Relaxed surfaces of InAlO2 (R-3m)

Miller indices refer to the conventional cell with roughly a = 2.9 Å, c = 19.4 Å. A slab's termination, or an adsorbate's site, needn't be the most stable one. Unless it was free, the lattice is the bulk crystal's, which may come from another functional.

A (0001) slab (4 Al, 4 In and 8 O atoms), relaxed in PBEsol:
16
Lattice="2.8997 0 0 0 5.0225 0 0 0 27.2176" pbc="T T F"
In 0 1.377 7.61
O 0 0.04 9.429
O 1.45 2.468 9.388
Al 0 3.358 10.338
Al 1.45 0.833 10.44
O 1.45 4.17 11.33
O 0 1.692 11.369
In 0 1.679 13.619
In 1.45 4.18 13.598
O 1.45 4.167 15.849
O 0 1.69 15.887
Al 0 0.004 16.777
Al 1.45 2.501 16.879
O 1.45 0.797 17.788
O 0 3.391 17.83
In 1.45 4.483 19.608

A (0001) slab (2 Al, 2 In and 4 O atoms), relaxed in PBEsol with the first 3 atoms held:
8
Lattice="2.8997 0 0 -1.4499 2.5113 0 0 0 24.9609" pbc="T T F"
Al 1.45 0.837 10.389
O 0 1.674 11.352
In 0 1.674 13.609
In 0 0 7.201
O 0 0 9.39
O 0 1.674 15.714
Al 0 0 16.835
O 1.45 0.837 17.593

A (0 1 -1 11) slab (16 Al, 16 In and 32 O atoms), relaxed in PBEsol:
64
Lattice="5.7995 0 0 1.4499 11.2359 0 0 0 25.8528" pbc="T T F"
In 5.819 1.803 6.533
O 1.396 3.295 7.631
O 4.404 3.26 7.623
Al 2.893 4.491 8.086
Al 5.796 4.539 8.163
O 4.335 5.647 8.192
O 1.456 5.66 8.211
In 3.043 10.66 8.229
In 5.898 9.641 8.442
O 5.835 1.201 9.014
O 2.841 1.181 9.053
Al 4.334 2.417 9.352
Al 1.449 2.468 9.407
O 2.905 3.642 9.72
O 5.788 3.65 9.778
In 1.483 7.242 9.764
In 4.332 7.233 9.776
O 2.898 10.471 10.436
O 5.802 10.45 10.452
Al 5.799 0.445 10.824
Al 2.896 0.45 10.833
O 1.44 1.673 11.138
O 4.348 1.652 11.09
In 2.904 5.164 11.484
In 5.798 5.193 11.475
O 1.448 8.391 11.874
O 4.351 8.391 11.879
Al 2.9 9.594 12.183
Al 5.799 9.594 12.199
O 1.45 10.846 12.508
O 4.35 10.847 12.512
In 1.444 3.012 12.932
In 4.355 2.995 12.921
O 2.899 6.397 13.341
O 5.8 6.397 13.345
Al 1.45 7.65 13.654
Al 4.349 7.65 13.67
O 2.898 8.852 13.974
O 5.801 8.852 13.979
In 2.896 0.843 14.368
In 5.801 0.815 14.378
O 4.36 4.335 14.715
O 1.451 4.355 14.763
Al 2.904 5.557 15.02
Al 5.8 5.563 15.028
O 1.448 6.794 15.4
O 4.352 6.772 15.417
O 2.894 2.366 16.133
O 5.811 2.358 16.075
In 2.917 10.011 16.077
In 5.767 10.001 16.089
Al 4.351 3.539 16.446
Al 1.466 3.591 16.501
O 2.958 4.827 16.8
O 5.764 4.807 16.838
In 1.352 7.602 17.411
O 4.343 0.347 17.642
In 4.206 6.583 17.624
O 1.465 0.361 17.66
Al 5.803 1.469 17.689
Al 2.907 1.517 17.767
O 1.396 2.747 18.23
O 4.404 2.713 18.221
In 5.78 4.204 19.32
